Relaxed surfaces of BiIn3S6 (P21/m)

Miller indices refer to the conventional cell with roughly a = 11.3 Å, b = 3.9 Å, c = 10.8 Å, beta = 112.7°. A slab's termination, or an adsorbate's site, needn't be the most stable one. Unless it was free, the lattice is the bulk crystal's, which may come from another functional.

A (10-1) slab (8 Bi, 24 In and 48 S atoms), relaxed in r2SCAN+rVV10:
80
Lattice="3.9126 0 0 0 24.5423 0 0 0 32.2185" pbc="T T F"
S 0.236 11.004 6.584
S 1.721 23.274 6.585
S 3.352 7.192 7.686
S 2.519 19.463 7.686
In 2.293 12.16 7.924
In 3.578 24.43 7.924
S 1.482 1.502 8.55
In 0.195 9.391 8.497
S 0.476 13.774 8.55
In 1.763 21.661 8.498
Bi 1.28 5.612 8.782
Bi 0.679 17.882 8.782
S 2.151 10.322 9.742
S 3.72 22.593 9.743
S 3.28 4 10.06
S 2.592 16.271 10.06
In 1.155 2.229 10.922
In 0.804 14.499 10.923
S 1.279 6.913 11.008
S 0.68 19.184 11.008
S 3.109 0.965 12.023
S 2.762 13.236 12.023
In 3.203 5.557 12.153
In 2.668 17.828 12.154
S 0.664 9.61 12.725
S 1.294 21.881 12.726
S 1.179 3.884 12.96
S 0.781 16.155 12.96
In 2.608 11.047 13.328
In 3.263 23.318 13.328
S 2.873 6.767 14.526
S 2.998 19.039 14.526
Bi 3.136 2.355 14.682
Bi 2.735 14.626 14.682
S 1.066 0.459 14.763
S 0.893 12.73 14.763
In 0.86 8.453 15.05
In 1.099 20.725 15.051
S 2.778 10.118 15.749
S 3.094 22.39 15.748
S 0.821 4.096 16.371
S 1.138 16.368 16.371
In 2.816 5.762 17.069
In 3.055 18.033 17.069
S 2.849 1.485 17.356
Bi 1.181 11.86 17.437
S 3.023 13.756 17.356
Bi 0.78 24.131 17.437
S 0.917 7.447 17.594
S 1.042 19.719 17.594
In 0.652 3.168 18.791
In 1.308 15.439 18.791
S 3.135 10.331 19.159
S 2.737 22.603 19.159
S 2.621 4.606 19.394
S 3.251 16.877 19.394
In 1.247 8.658 19.966
In 0.712 20.929 19.966
S 0.806 0.979 20.096
S 1.153 13.25 20.096
S 3.235 7.302 21.111
S 2.636 19.573 21.111
In 3.111 11.987 21.197
In 2.761 24.257 21.197
S 1.324 10.215 22.059
S 0.636 22.486 22.059
S 0.195 3.894 22.376
S 1.765 16.165 22.377
Bi 3.236 8.604 23.337
Bi 2.636 20.874 23.338
S 2.433 0.442 23.569
In 2.153 4.825 23.621
S 3.439 12.712 23.57
In 3.72 17.095 23.622
In 0.338 2.056 24.195
In 1.623 14.327 24.196
S 1.396 7.023 24.433
S 0.564 19.294 24.433
S 2.194 3.212 25.534
S 3.679 15.482 25.535

A (20-1) slab (4 Bi, 12 In and 24 S atoms), relaxed in r2SCAN+rVV10 with the first 12 atoms held:
40
Lattice="3.9126 0 0 0 20.1479 0 0 0 26.0378" pbc="T T F"
In 0.978 17.958 11.161
In 2.934 14.789 11.686
In 0.978 11.604 12.086
S 0.978 9.082 12.227
S 2.934 19.249 12.534
In 2.934 7.442 12.702
S 0.978 1.88 12.836
S 0.978 5.7 12.774
S 0.978 15.994 12.952
S 2.934 12.704 13.202
Bi 2.934 3.525 13.754
Bi 0.978 19.99 14.699
S 0.978 10.76 7.144
Bi 2.934 12.313 8.162
Bi 0.978 8.893 9.373
S 0.978 20.071 9.543
S 2.934 6.786 9.888
S 2.934 3.387 9.962
S 2.934 16.68 9.977
S 2.934 10.598 10.069
S 0.978 13.315 10.142
In 0.978 4.925 10.411
In 2.934 0.905 10.762
S 0.978 10.853 15.098
S 2.934 7.615 15.272
S 2.934 1.523 15.541
S 2.934 17.704 15.494
S 0.978 4.247 15.765
In 0.978 15.921 15.941
In 2.934 11.857 16.281
S 2.934 14.318 16.446
In 0.978 8.895 16.828
In 2.934 5.716 17.186
In 0.978 2.491 17.673
S 0.978 20.122 17.836
In 2.934 18.309 17.952
S 2.934 10.123 18.055
S 0.978 6.846 18.325
S 0.978 16.776 18.469
S 2.934 3.586 18.77

A (30-1) slab (6 Bi, 18 In and 36 S atoms), relaxed in r2SCAN+rVV10 with the first 20 atoms held:
60
Lattice="3.9126 0 0 0 29.9102 0 0 0 25.2727" pbc="T T F"
S 0.978 22.01 11.006
S 2.934 25.286 11.206
S 0.978 10.125 11.307
S 0.978 28.565 11.578
S 0.978 13.889 11.962
S 0.978 17.314 12.059
In 2.934 15.613 12.218
In 0.978 19.817 12.393
Bi 2.934 11.569 12.517
In 2.934 23.021 12.598
In 0.978 26.232 12.675
Bi 0.978 7.774 12.755
In 2.934 29.436 12.879
In 0.978 3.73 13.055
S 2.934 2.029 13.214
S 2.934 5.454 13.31
S 2.934 20.688 13.695
S 2.934 9.218 13.965
S 0.978 23.967 14.067
S 2.934 27.243 14.266
S 0.978 2.028 7.266
S 0.978 20.266 7.468
S 2.934 5.341 7.629
S 0.978 8.653 7.838
S 0.978 24.125 7.981
S 0.978 27.452 8.083
In 2.934 25.745 8.557
In 2.934 3.015 8.693
Bi 2.934 21.709 8.66
In 0.978 29.879 8.693
In 0.978 6.203 8.98
S 2.934 12.114 8.951
In 2.934 9.494 9.137
Bi 0.978 17.942 9.186
S 2.934 15.537 9.349
In 0.978 13.689 9.469
S 2.934 0.774 10.019
S 2.934 19.404 10.205
S 0.978 4.001 10.47
S 2.934 7.416 10.655
S 0.978 11.927 14.618
S 2.934 15.342 14.803
S 0.978 29.849 15.068
S 0.978 18.569 15.254
In 2.934 5.654 15.803
S 0.978 3.806 15.924
Bi 2.934 1.401 16.087
In 0.978 9.849 16.136
S 0.978 7.228 16.322
In 2.934 13.14 16.293
In 0.978 16.328 16.58
In 2.934 19.374 16.58
Bi 0.978 27.544 16.613
In 0.978 23.508 16.716
S 2.934 21.8 17.19
S 2.934 25.127 17.292
S 2.934 10.69 17.435
S 0.978 14.002 17.643
S 2.934 28.987 17.805
S 2.934 17.315 18.007
